Relaxed structures from a DFT study of Ga on Si's site at the C core of the basal 30° Shockley partial in SiC (P63mc)

They can include metastable forms and reference structures, such as a clean host or a free molecule. Learned potentials proposed many of the starting structures, and made any amorphous part.

The defect in the dipole's cell (C448GaSi447, charge -1), relaxed in r2SCAN:
896
Lattice="19.1785 -20.1684 -0.681 18.2296 20.1684 0.7312 0 0 12.3107" pbc="T T T"
Si 11.876 0.258 0.025
Si 20.817 -2.199 0.131
C 15.399 -0.329 0.083
C 17.269 -17.957 0.193
Si 20.839 -17.334 0.199
C 20.897 -5.353 0.241
Si 19.104 -4.728 0.227
C 19.052 -2.834 0.155
C 24.432 -2.8 0.184
Si 15.488 -2.217 0.187
Si 26.208 -2.137 0.196
C 15.552 -15.435 0.286
C 20.887 -15.442 0.252
Si 19.115 -14.81 0.261
C 19.141 -12.913 0.291
C 24.498 -12.919 0.318
Si 15.585 -12.289 0.324
Si 20.926 -12.29 0.293
C 15.593 -10.405 0.324
C 20.932 -10.397 0.303
Si 17.369 -9.772 0.301
Si 22.714 -9.762 0.325
C 17.362 -7.879 0.283
C 22.706 -7.86 0.318
Si 15.581 -7.26 0.296
Si 20.918 -7.244 0.283
C 15.562 -5.376 0.267
Si 13.779 -4.754 0.305
Si 24.473 -4.696 0.278
C 13.741 -2.861 0.268
Si 10.253 -2.309 0.308
C 13.806 -12.905 0.363
C 10.257 -10.394 0.425
C 26.287 -10.399 0.387
Si 12.036 -9.775 0.373
C 12.033 -7.895 0.353
Si 10.251 -7.284 0.413
Si 26.285 -7.211 0.393
C 10.248 -5.417 0.414
C 26.28 -5.298 0.359
Si 28.071 -9.766 0.453
C 28.066 -7.853 0.479
Si 8.478 -4.774 0.492
Si 29.895 -4.698 0.544
C 8.484 -2.9 0.534
C 31.673 -5.349 0.598
C 29.94 -2.801 0.604
Ga 8.695 0.252 0.626
C 3.218 -2.846 0.667
Si 5.003 -2.222 0.651
Si 31.754 -2.192 0.691
C 5.075 -0.33 0.752
C 31.879 -0.297 0.838
Si 3.332 0.31 0.78
Si 35.421 0.321 0.839
Si 30.142 0.344 0.911
C 3.426 2.202 0.879
C 8.862 2.233 1.042
C 30.202 2.242 1.025
Si 7.071 2.797 0.958
Si 33.74 2.845 0.962
C 7.082 4.704 1.005
Si 5.304 5.343 0.97
Si 7.111 7.862 1.044
Si 28.48 2.971 1.142
Si 10.696 5.303 1.131
Si 32.018 5.374 1.069
C 10.691 7.22 1.129
C 28.49 4.826 1.162
Si 26.71 5.42 1.24
C 26.708 7.295 1.231
Si 12.472 7.855 1.209
Si 28.488 7.904 1.171
C 12.465 9.757 1.218
Si 24.926 10.399 1.226
C 24.928 12.277 1.221
Si 12.473 12.924 1.25
C 24.998 2.252 1.315
C 12.497 4.687 1.262
C 23.182 4.752 1.321
Si 16.076 5.349 1.329
Si 21.404 5.372 1.342
C 16.053 7.247 1.285
C 21.384 7.263 1.309
Si 17.827 7.876 1.305
Si 23.154 7.896 1.284
C 17.818 9.765 1.293
C 23.149 9.774 1.265
Si 14.249 10.391 1.263
Si 19.597 10.399 1.292
C 14.254 12.292 1.283
C 19.603 12.291 1.3
Si 17.828 12.915 1.309
Si 23.158 12.907 1.269
C 17.852 14.804 1.34
C 23.172 14.785 1.301
Si 16.082 15.439 1.34
Si 21.412 15.431 1.337
Si 25.073 0.352 1.436
C 14.343 2.192 1.422
C 19.708 2.216 1.427
Si 12.519 2.784 1.354
Si 17.918 2.837 1.426
Si 23.223 2.864 1.371
C 17.866 4.726 1.358
C 16.131 17.334 1.401
Si 17.923 17.964 1.419
C 23.343 -0.297 1.525
Si 19.807 0.32 1.533
C 18 19.859 1.498
C 18.061 -0.321 1.572
Si 14.447 0.3 1.594
C 19.93 -17.959 1.723
Si 18.168 -17.329 1.741
C 16.394 -2.846 1.727
C 21.73 -2.822 1.693
Si 18.149 -2.21 1.682
Si 23.5 -2.182 1.688
C 12.661 -0.348 1.688
C 18.215 -15.439 1.795
Si 16.447 -14.806 1.824
Si 21.794 -14.815 1.801
C 21.817 -12.914 1.831
Si 18.252 -12.29 1.835
C 18.26 -10.402 1.839
Si 20.039 -9.768 1.839
C 14.694 -7.881 1.844
C 20.03 -7.871 1.824
Si 18.247 -7.252 1.815
C 18.225 -5.365 1.778
C 23.581 -5.334 1.819
Si 16.44 -4.738 1.788
Si 21.781 -4.718 1.774
C 27.207 -2.72 1.816
Si 12.822 -2.229 1.798
C 16.471 -12.913 1.854
Si 12.924 -12.276 1.913
Si 23.606 -12.292 1.854
C 12.928 -10.4 1.904
C 23.609 -10.393 1.871
Si 14.702 -9.771 1.865
Si 25.394 -9.759 1.916
C 25.387 -7.846 1.922
Si 12.912 -7.265 1.879
Si 23.597 -7.23 1.862
C 12.893 -5.38 1.861
Si 11.11 -4.753 1.934
Si 27.191 -4.654 1.904
C 11.064 -2.83 1.937
Si 9.364 -9.775 1.972
C 9.362 -7.902 1.958
Si 7.589 -7.274 2.019
Si 28.966 -7.223 2.035
C 7.597 -5.403 2.042
C 28.975 -5.316 2.052
Si 5.837 -4.75 2.104
Si 7.658 -2.243 2.129
Si 29.052 -2.159 2.144
Si 32.582 -4.722 2.161
C 5.87 -2.864 2.166
C 32.632 -2.824 2.229
Si 2.349 -2.208 2.217
Si 34.432 -2.201 2.268
C 7.757 -0.389 2.297
C 2.417 -0.314 2.296
Si 0.668 0.318 2.318
Si 6.023 0.282 2.297
Si 27.635 0.55 2.347
C 34.519 -0.306 2.367
Si 32.762 0.329 2.403
Si 4.349 2.819 2.435
C 29.274 -0.293 2.455
C 6.122 2.18 2.455
C 32.845 2.219 2.496
C 4.392 4.717 2.493
Si 9.77 2.754 2.629
Si 31.093 2.861 2.566
C 9.797 4.674 2.648
C 31.125 4.749 2.614
Si 8.001 5.317 2.567
C 8.007 7.231 2.59
C 27.62 2.368 2.705
Si 29.37 5.418 2.694
C 29.377 7.294 2.702
Si 9.793 7.853 2.658
C 9.787 9.76 2.683
Si 11.57 10.394 2.748
Si 25.852 2.917 2.824
C 25.827 4.79 2.797
Si 13.393 5.33 2.802
Si 24.054 5.396 2.844
C 13.375 7.234 2.764
C 24.043 7.28 2.82
Si 15.153 7.866 2.812
Si 20.493 7.884 2.846
Si 25.818 7.903 2.776
C 15.144 9.76 2.808
C 20.486 9.769 2.83
C 25.815 9.774 2.757
Si 16.926 10.394 2.83
Si 22.262 10.402 2.809
C 11.57 12.303 2.774
C 16.932 12.291 2.843
C 22.267 12.288 2.811
Si 15.153 12.916 2.832
Si 20.496 12.915 2.839
C 11.605 2.145 2.9
C 22.357 2.229 2.929
Si 15.238 2.823 2.949
C 15.192 4.715 2.869
C 20.528 4.735 2.893
Si 18.745 5.36 2.89
C 18.721 7.255 2.851
C 15.178 14.808 2.863
C 20.516 14.8 2.871
Si 18.75 15.436 2.889
C 18.794 17.329 2.947
C 26.054 -0.247 2.99
Si 22.446 0.335 3.045
C 17.039 2.206 2.974
Si 20.577 2.847 2.951
C 15.404 -0.334 3.126
C 20.701 -0.312 3.091
Si 17.148 0.31 3.085
C 19.051 -2.834 3.236
Si 20.814 -2.199 3.211
C 17.269 -17.957 3.27
Si 20.837 -17.333 3.275
C 20.886 -15.441 3.33
Si 19.114 -14.809 3.339
C 15.563 -5.376 3.342
C 20.896 -5.353 3.32
Si 19.103 -4.729 3.305
C 13.742 -2.867 3.324
C 24.448 -2.787 3.261
Si 15.489 -2.221 3.252
Si 26.236 -2.118 3.28
Si 11.779 0.26 3.287
C 15.552 -15.435 3.363
C 13.806 -12.905 3.44
C 19.14 -12.913 3.369
C 24.499 -12.921 3.395
Si 15.585 -12.288 3.4
Si 20.926 -12.29 3.37
C 15.592 -10.404 3.398
C 20.932 -10.398 3.381
Si 12.037 -9.775 3.449
Si 17.369 -9.772 3.378
Si 22.714 -9.763 3.403
C 12.034 -7.895 3.429
C 17.362 -7.88 3.359
C 22.705 -7.861 3.396
Si 15.582 -7.26 3.373
Si 20.918 -7.244 3.362
C 26.282 -5.298 3.435
Si 13.78 -4.756 3.377
Si 24.479 -4.689 3.355
C 10.257 -10.392 3.503
C 26.287 -10.399 3.465
Si 28.071 -9.766 3.531
Si 10.252 -7.286 3.48
Si 26.285 -7.21 3.47
C 10.249 -5.419 3.484
C 28.067 -7.853 3.556
Si 8.476 -4.791 3.581
Si 29.894 -4.699 3.627
C 8.475 -2.927 3.649
Si 10.223 -2.313 3.587
C 31.672 -5.349 3.676
C 3.217 -2.846 3.74
C 29.935 -2.803 3.694
Si 4.998 -2.218 3.721
Si 31.748 -2.187 3.775
C 5.062 -0.324 3.808
Si 3.322 0.312 3.844
C 31.859 -0.293 3.934
Si 8.572 0.255 3.855
Si 35.423 0.321 3.917
Si 30.102 0.352 4.006
C 3.424 2.204 3.954
Si 7.037 2.801 4.03
Si 33.74 2.846 4.039
Si 5.301 5.343 4.047
C 8.812 2.143 4.101
C 30.205 2.24 4.109
C 7.082 4.7 4.083
Si 32.019 5.374 4.146
Si 7.111 7.862 4.123
C 10.21 -0.505 4.161
Si 28.474 2.927 4.229
C 28.486 4.802 4.244
Si 10.7 5.308 4.207
C 10.693 7.223 4.209
Si 28.487 7.906 4.249
C 12.504 4.693 4.335
Si 26.712 5.414 4.318
C 26.71 7.293 4.308
Si 12.474 7.856 4.287
C 12.466 9.758 4.296
C 23.15 9.774 4.342
Si 14.249 10.391 4.341
Si 24.927 10.4 4.303
C 24.928 12.279 4.297
Si 12.472 12.924 4.327
Si 23.159 12.909 4.344
C 24.998 2.261 4.389
Si 12.534 2.797 4.425
Si 23.224 2.865 4.446
C 17.865 4.725 4.436
C 23.182 4.753 4.398
Si 16.075 5.348 4.406
Si 21.404 5.373 4.419
C 16.052 7.246 4.363
C 21.384 7.264 4.387
Si 17.827 7.876 4.383
Si 23.154 7.896 4.361
C 17.818 9.765 4.371
Si 19.597 10.399 4.37
C 14.253 12.293 4.361
C 19.603 12.291 4.378
Si 17.828 12.915 4.387
C 17.852 14.804 4.418
C 23.173 14.789 4.374
Si 16.082 15.438 4.418
Si 21.411 15.432 4.413
Si 25.113 0.369 4.497
C 14.358 2.193 4.494
C 19.705 2.215 4.506
Si 17.915 2.835 4.504
C 16.132 17.333 4.479
Si 17.923 17.964 4.496
C 23.364 -0.289 4.586
Si 19.797 0.32 4.612
C 18.001 19.859 4.577
C 12.845 -0.366 4.741
C 18.043 -0.32 4.651
Si 14.533 0.298 4.656
C 19.931 -17.959 4.801
Si 18.168 -17.33 4.819
C 16.384 -2.843 4.805
C 21.734 -2.82 4.768
Si 18.142 -2.209 4.76
Si 23.505 -2.174 4.76
C 18.215 -15.439 4.873
Si 16.447 -14.806 4.902
Si 21.791 -14.812 4.879
C 16.47 -12.912 4.932
C 21.817 -12.913 4.908
Si 18.252 -12.29 4.913
Si 23.607 -12.294 4.932
C 18.259 -10.402 4.917
C 23.61 -10.395 4.949
Si 14.707 -9.777 4.943
Si 20.038 -9.768 4.917
C 14.706 -7.895 4.921
C 20.029 -7.872 4.902
Si 18.245 -7.252 4.893
Si 23.598 -7.23 4.938
C 12.928 -5.42 4.938
C 18.222 -5.364 4.855
C 23.583 -5.334 4.893
Si 16.435 -4.737 4.866
Si 21.784 -4.716 4.85
C 27.198 -2.731 4.897
Si 12.871 -2.259 4.872
Si 12.924 -12.275 4.989
C 12.929 -10.398 4.982
Si 25.394 -9.759 4.994
C 9.364 -7.894 5.036
C 25.388 -7.845 4.999
Si 12.929 -7.286 4.957
Si 11.152 -4.837 5.009
Si 27.188 -4.657 4.983
C 11.168 -3.009 5.009
Si 9.365 -9.772 5.05
Si 7.587 -7.279 5.098
Si 28.965 -7.224 5.114
C 7.589 -5.41 5.123
C 28.973 -5.32 5.131
Si 5.829 -4.755 5.182
Si 32.583 -4.723 5.238
C 5.842 -2.87 5.244
Si 7.604 -2.248 5.2
Si 29.022 -2.148 5.223
C 32.636 -2.827 5.304
Si 2.354 -2.208 5.296
Si 34.434 -2.201 5.344
C 7.612 -0.357 5.323
C 2.429 -0.313 5.377
C 34.525 -0.306 5.441
Si 0.672 0.317 5.398
Si 5.926 0.3 5.378
C 29.161 -0.262 5.516
Si 32.774 0.331 5.472
C 6.099 2.189 5.535
Si 4.335 2.83 5.516
C 32.848 2.22 5.574
Si 31.097 2.863 5.64
C 4.388 4.722 5.571
Si 8.004 5.31 5.643
Si 9.795 2.738 5.693
C 9.799 4.657 5.711
C 31.127 4.751 5.691
C 8.009 7.225 5.667
Si 9.794 7.852 5.737
C 27.591 2.372 5.778
Si 29.372 5.42 5.763
C 13.375 7.231 5.842
C 29.378 7.295 5.776
C 9.787 9.76 5.761
C 25.816 9.776 5.834
Si 11.569 10.394 5.826
C 10.244 -0.517 5.899
Si 25.837 2.928 5.899
C 15.191 4.714 5.949
C 25.822 4.796 5.877
Si 13.393 5.326 5.883
Si 24.051 5.4 5.922
C 18.722 7.255 5.928
C 24.042 7.283 5.898
Si 15.153 7.865 5.89
Si 20.494 7.884 5.923
Si 25.818 7.903 5.853
C 15.144 9.76 5.886
C 20.486 9.769 5.907
Si 16.925 10.394 5.907
Si 22.262 10.402 5.886
C 11.569 12.302 5.852
C 16.932 12.291 5.921
C 22.268 12.29 5.888
Si 15.153 12.915 5.909
Si 20.496 12.916 5.917
C 15.179 14.807 5.941
C 20.517 14.801 5.948
C 25.948 -0.285 6.046
C 11.639 2.155 5.957
C 22.361 2.229 6.006
Si 15.235 2.822 6.029
Si 20.579 2.847 6.028
C 20.529 4.735 5.97
Si 18.746 5.36 5.967
Si 18.751 15.437 5.967
C 18.796 17.331 6.025
Si 22.458 0.335 6.112
Si 27.59 0.553 6.141
C 17.037 2.206 6.056
C 15.398 -0.33 6.235
C 20.709 -0.311 6.163
Si 11.868 0.263 6.196
Si 17.145 0.311 6.182
C 17.268 -17.957 6.349
C 19.053 -2.834 6.31
C 24.432 -2.8 6.34
Si 15.491 -2.219 6.342
Si 20.817 -2.199 6.286
Si 20.836 -17.334 6.355
C 15.552 -15.435 6.441
C 20.887 -15.442 6.408
Si 19.114 -14.81 6.417
C 19.141 -12.913 6.447
Si 20.926 -12.291 6.449
C 17.362 -7.88 6.438
Si 20.918 -7.244 6.439
C 15.563 -5.377 6.422
C 20.897 -5.353 6.396
Si 19.105 -4.729 6.382
Si 24.473 -4.696 6.433
C 13.744 -2.865 6.421
Si 26.208 -2.137 6.352
C 13.805 -12.905 6.518
C 24.502 -12.926 6.473
Si 15.585 -12.289 6.48
C 15.593 -10.405 6.479
C 20.932 -10.398 6.459
C 26.288 -10.401 6.543
Si 12.037 -9.776 6.528
Si 17.369 -9.772 6.457
Si 22.714 -9.763 6.481
C 12.033 -7.896 6.508
C 22.706 -7.86 6.473
Si 15.582 -7.261 6.451
Si 26.284 -7.211 6.549
C 26.28 -5.298 6.515
Si 13.781 -4.756 6.46
Si 10.25 -2.321 6.484
C 10.257 -10.394 6.58
Si 28.07 -9.766 6.609
C 28.066 -7.853 6.634
Si 10.252 -7.287 6.567
C 10.249 -5.419 6.569
Si 8.479 -4.786 6.647
Si 29.895 -4.698 6.7
C 8.487 -2.912 6.688
C 31.673 -5.349 6.753
C 3.218 -2.845 6.823
C 29.939 -2.801 6.76
Si 4.999 -2.22 6.808
Si 31.753 -2.191 6.846
Si 8.665 0.245 6.758
C 5.068 -0.328 6.913
Si 3.323 0.311 6.939
C 31.879 -0.297 6.993
Si 35.419 0.321 6.995
C 3.424 2.203 7.035
Si 30.142 0.344 7.066
Si 7.053 2.783 7.103
Si 33.74 2.845 7.118
Si 5.305 5.336 7.125
C 8.851 2.115 7.157
C 30.202 2.242 7.181
C 7.091 4.685 7.159
Si 32.018 5.374 7.224
Si 7.113 7.86 7.2
Si 28.48 2.971 7.297
C 28.49 4.826 7.318
Si 10.697 5.295 7.284
C 10.691 7.214 7.284
Si 28.488 7.903 7.326
C 12.499 4.685 7.416
Si 26.71 5.419 7.395
C 16.054 7.247 7.44
C 26.708 7.295 7.386
Si 12.472 7.853 7.365
Si 23.154 7.896 7.439
C 12.465 9.756 7.374
C 17.818 9.765 7.448
C 23.149 9.774 7.42
Si 14.249 10.39 7.418
Si 19.597 10.399 7.448
Si 24.926 10.398 7.381
C 14.253 12.292 7.438
C 24.927 12.276 7.375
Si 12.472 12.924 7.405
Si 23.158 12.909 7.424
C 24.998 2.252 7.47
Si 12.523 2.784 7.51
Si 23.223 2.864 7.526
C 17.867 4.726 7.513
C 23.182 4.752 7.477
Si 16.077 5.349 7.484
Si 21.404 5.372 7.497
C 21.384 7.263 7.465
Si 17.828 7.876 7.46
C 19.603 12.291 7.455
Si 17.828 12.915 7.464
C 17.852 14.804 7.495
C 23.173 14.79 7.455
Si 16.081 15.438 7.495
Si 21.411 15.432 7.493
Si 25.073 0.352 7.592
C 14.344 2.19 7.576
C 19.708 2.216 7.582
Si 17.919 2.837 7.581
C 16.13 17.334 7.557
Si 17.921 17.964 7.574
C 18.063 -0.322 7.725
C 23.343 -0.297 7.681
Si 14.455 0.297 7.749
Si 19.808 0.32 7.687
C 17.996 19.859 7.653
C 21.73 -2.822 7.848
Si 18.15 -2.21 7.837
Si 23.5 -2.182 7.843
C 12.672 -0.354 7.837
C 19.929 -17.959 7.879
Si 18.167 -17.329 7.897
C 18.226 -5.365 7.933
Si 16.441 -4.739 7.943
Si 21.781 -4.718 7.929
C 16.396 -2.847 7.881
C 18.215 -15.439 7.95
Si 16.447 -14.806 7.98
Si 21.795 -14.817 7.956
C 16.471 -12.914 8.009
C 21.819 -12.916 7.986
Si 18.252 -12.29 7.99
Si 23.608 -12.295 8.009
C 18.26 -10.402 7.995
C 23.61 -10.396 8.026
Si 14.703 -9.772 8.02
Si 20.039 -9.768 7.994
C 14.696 -7.883 7.999
C 20.031 -7.872 7.979
Si 12.913 -7.268 8.035
Si 18.247 -7.253 7.97
Si 23.597 -7.23 8.017
C 12.896 -5.384 8.016
C 23.581 -5.334 7.974
C 27.207 -2.72 7.971
Si 12.829 -2.237 7.953
Si 12.924 -12.276 8.068
C 12.928 -10.4 8.059
Si 9.364 -9.777 8.127
Si 25.394 -9.76 8.072
C 9.361 -7.905 8.112
C 25.387 -7.846 8.077
Si 11.114 -4.763 8.09
Si 27.191 -4.654 8.06
C 11.073 -2.844 8.09
Si 7.588 -7.279 8.174
Si 28.965 -7.223 8.191
C 7.597 -5.408 8.196
C 28.975 -5.316 8.207
Si 5.839 -4.75 8.26
Si 32.582 -4.722 8.316
C 5.876 -2.859 8.32
Si 7.669 -2.259 8.273
Si 29.052 -2.159 8.3
C 7.832 -0.37 8.349
C 32.631 -2.825 8.384
Si 2.347 -2.208 8.373
Si 34.431 -2.201 8.423
Si 6.03 0.28 8.443
C 2.41 -0.314 8.451
C 34.518 -0.306 8.523
Si 0.664 0.319 8.473
Si 27.635 0.549 8.503
C 29.274 -0.293 8.61
Si 32.762 0.329 8.559
C 6.128 2.172 8.61
Si 4.349 2.815 8.593
C 4.396 4.712 8.648
C 32.844 2.219 8.652
Si 31.093 2.861 8.722
Si 8.003 5.306 8.723
C 8.009 7.223 8.745
Si 9.781 2.721 8.791
C 9.794 4.646 8.789
C 31.125 4.749 8.77
Si 29.37 5.418 8.849
Si 9.793 7.851 8.812
C 9.787 9.759 8.837
C 27.62 2.368 8.86
C 13.377 7.233 8.918
C 29.377 7.294 8.857
Si 25.817 7.902 8.931
C 25.815 9.774 8.912
Si 11.569 10.393 8.903
C 11.569 12.302 8.929
Si 25.852 2.917 8.98
C 15.193 4.715 9.023
C 20.528 4.735 9.048
C 25.827 4.79 8.953
Si 13.395 5.328 8.957
Si 18.745 5.36 9.045
Si 24.054 5.396 8.999
C 18.721 7.255 9.006
C 24.043 7.28 8.975
Si 15.154 7.866 8.967
Si 20.493 7.884 9.001
C 15.144 9.76 8.963
C 20.486 9.769 8.985
Si 16.926 10.394 8.985
Si 22.262 10.402 8.964
C 16.932 12.291 8.998
C 22.267 12.288 8.965
Si 15.153 12.916 8.987
Si 20.496 12.915 8.994
C 15.178 14.808 9.019
C 20.515 14.8 9.025
Si 18.749 15.436 9.044
C 26.054 -0.247 9.145
C 11.613 2.134 9.051
C 17.041 2.206 9.129
C 22.357 2.229 9.085
Si 15.24 2.824 9.104
Si 20.577 2.847 9.107
C 18.792 17.329 9.102
C 20.701 -0.311 9.246
Si 17.154 0.311 9.239
Si 22.446 0.335 9.2
C 15.414 -0.334 9.277
C 17.269 -17.957 9.426
Si 20.84 -17.334 9.431
C 19.051 -2.834 9.391
C 24.448 -2.787 9.416
Si 15.492 -2.222 9.407
Si 20.814 -2.199 9.366
Si 26.236 -2.118 9.435
Si 11.8 0.247 9.438
C 15.552 -15.435 9.518
C 20.888 -15.442 9.485
Si 19.115 -14.81 9.494
C 19.141 -12.914 9.524
Si 20.926 -12.291 9.526
C 20.932 -10.398 9.536
Si 17.369 -9.773 9.534
C 17.363 -7.88 9.514
Si 15.583 -7.262 9.529
Si 20.918 -7.244 9.517
C 15.565 -5.378 9.497
C 20.896 -5.353 9.475
Si 13.782 -4.759 9.533
Si 19.104 -4.729 9.461
Si 24.479 -4.689 9.51
C 13.747 -2.87 9.478
C 13.806 -12.905 9.596
C 24.5 -12.923 9.551
Si 15.585 -12.289 9.556
C 15.593 -10.405 9.554
C 26.288 -10.401 9.62
Si 12.037 -9.777 9.605
Si 22.714 -9.763 9.558
C 12.034 -7.898 9.585
C 22.705 -7.861 9.551
Si 10.252 -7.292 9.635
Si 26.285 -7.211 9.625
C 10.248 -5.429 9.637
C 26.282 -5.298 9.59
C 10.256 -10.393 9.658
Si 28.071 -9.767 9.686
C 28.067 -7.853 9.711
Si 8.478 -4.796 9.734
Si 10.234 -2.329 9.735
C 31.672 -5.35 9.831
Si 29.894 -4.699 9.782
C 8.479 -2.934 9.792
C 29.935 -2.803 9.85
C 3.216 -2.846 9.893
Si 4.999 -2.22 9.878
Si 31.748 -2.187 9.931
C 5.064 -0.327 9.947
Si 8.6 0.242 10.008
Si 3.325 0.311 9.991
C 31.859 -0.293 10.089
Si 35.423 0.321 10.073
C 3.428 2.202 10.11
Si 30.102 0.352 10.161
Si 7.046 2.792 10.194
Si 33.74 2.845 10.195
C 7.086 4.694 10.239
Si 5.304 5.339 10.205
C 10.242 -0.525 10.291
C 8.82 2.132 10.26
C 30.204 2.24 10.265
Si 32.019 5.374 10.302
Si 7.112 7.86 10.278
Si 28.474 2.927 10.384
C 28.486 4.801 10.399
Si 10.701 5.302 10.357
C 10.693 7.219 10.357
Si 12.473 7.854 10.441
Si 28.487 7.905 10.404
C 24.998 2.261 10.544
C 12.505 4.69 10.486
Si 26.712 5.414 10.473
C 16.052 7.246 10.518
C 21.384 7.264 10.542
C 26.709 7.293 10.464
Si 17.827 7.875 10.538
Si 23.154 7.896 10.516
C 12.466 9.756 10.451
C 17.818 9.765 10.526
C 23.149 9.774 10.497
Si 14.249 10.39 10.496
Si 19.597 10.398 10.526
Si 24.927 10.399 10.459
C 14.253 12.292 10.516
C 19.603 12.291 10.533
C 24.929 12.278 10.453
Si 12.472 12.923 10.483
Si 17.828 12.915 10.542
Si 23.159 12.908 10.499
C 23.172 14.787 10.527
C 14.363 2.194 10.648
Si 12.535 2.793 10.583
Si 23.224 2.865 10.601
C 17.865 4.725 10.592
C 23.182 4.753 10.554
Si 16.075 5.348 10.562
Si 21.404 5.373 10.575
C 17.852 14.804 10.574
Si 16.082 15.438 10.573
Si 21.411 15.431 10.568
C 16.132 17.333 10.634
C 23.363 -0.289 10.741
Si 25.113 0.369 10.652
C 19.705 2.215 10.661
Si 17.915 2.835 10.66
Si 17.923 17.964 10.652
C 18 19.859 10.732
C 18.044 -0.32 10.808
Si 14.547 0.299 10.808
Si 19.797 0.32 10.768
C 21.734 -2.82 10.923
Si 18.142 -2.209 10.916
Si 23.505 -2.174 10.916
C 12.87 -0.364 10.886
C 19.933 -17.96 10.956
Si 18.169 -17.331 10.974
C 18.216 -15.44 11.028
Si 21.793 -14.814 11.034
Si 18.245 -7.252 11.048
C 18.222 -5.364 11.011
C 23.583 -5.334 11.049
Si 16.435 -4.737 11.022
Si 21.784 -4.716 11.006
C 16.384 -2.842 10.961
Si 12.87 -2.259 11.025
Si 16.447 -14.806 11.058
C 16.47 -12.913 11.087
C 21.817 -12.914 11.064
Si 12.924 -12.275 11.145
Si 18.252 -12.29 11.068
Si 23.606 -12.293 11.087
C 12.929 -10.399 11.137
C 18.259 -10.402 11.072
C 23.609 -10.394 11.104
Si 14.708 -9.778 11.098
Si 20.038 -9.768 11.072
Si 25.394 -9.759 11.149
C 14.707 -7.897 11.077
C 20.029 -7.872 11.057
Si 12.931 -7.289 11.112
Si 23.598 -7.23 11.093
C 12.931 -5.426 11.093
Si 27.188 -4.657 11.138
C 27.197 -2.731 11.052
Si 9.365 -9.772 11.206
C 9.365 -7.895 11.192
C 25.388 -7.845 11.154
Si 11.155 -4.847 11.161
C 11.174 -3.03 11.153
Si 7.588 -7.277 11.254
Si 28.965 -7.225 11.269
C 7.59 -5.409 11.278
C 28.973 -5.32 11.286
Si 5.827 -4.759 11.338
Si 7.598 -2.253 11.341
Si 32.583 -4.723 11.393
C 5.836 -2.883 11.397
Si 29.022 -2.148 11.379
C 7.585 -0.406 11.377
C 32.636 -2.827 11.459
Si 2.356 -2.209 11.45
Si 34.434 -2.201 11.499
C 2.434 -0.314 11.529
Si 5.945 0.29 11.522
C 34.526 -0.306 11.597
Si 0.676 0.317 11.552
Si 32.774 0.331 11.627
C 29.161 -0.262 11.671
C 6.112 2.185 11.694
C 32.848 2.22 11.729
Si 4.346 2.825 11.673
C 4.39 4.72 11.726
Si 31.097 2.863 11.796
C 31.127 4.751 11.846
Si 8.005 5.312 11.801
C 8.008 7.228 11.822
C 27.591 2.372 11.933
Si 9.796 2.746 11.873
C 9.804 4.67 11.86
Si 29.372 5.42 11.918
C 29.377 7.295 11.932
Si 9.794 7.851 11.889
C 9.787 9.759 11.915
C 10.313 -0.557 11.972
C 25.822 4.796 12.032
Si 13.39 5.325 12.038
C 13.374 7.231 11.997
Si 15.153 7.865 12.045
Si 25.818 7.903 12.008
C 15.144 9.759 12.041
C 25.816 9.776 11.99
Si 11.57 10.394 11.981
Si 22.262 10.402 12.042
C 11.569 12.302 12.007
C 22.268 12.289 12.043
C 11.644 2.155 12.112
Si 25.837 2.928 12.054
C 15.19 4.714 12.105
C 20.529 4.735 12.126
Si 18.745 5.36 12.123
Si 24.051 5.4 12.077
C 18.722 7.255 12.083
C 24.042 7.283 12.053
Si 20.494 7.884 12.079
C 20.486 9.769 12.063
Si 16.925 10.394 12.063
C 16.932 12.291 12.076
Si 15.153 12.915 12.065
Si 20.497 12.915 12.072
C 15.179 14.807 12.096
C 20.517 14.801 12.103
Si 18.751 15.437 12.122
C 25.948 -0.285 12.201
C 17.038 2.207 12.212
C 22.361 2.229 12.162
Si 15.235 2.823 12.185
Si 20.579 2.847 12.184
C 18.797 17.331 12.18
C 20.709 -0.311 12.319
Si 17.146 0.312 12.339
Si 22.457 0.335 12.268
Si 27.59 0.553 12.297
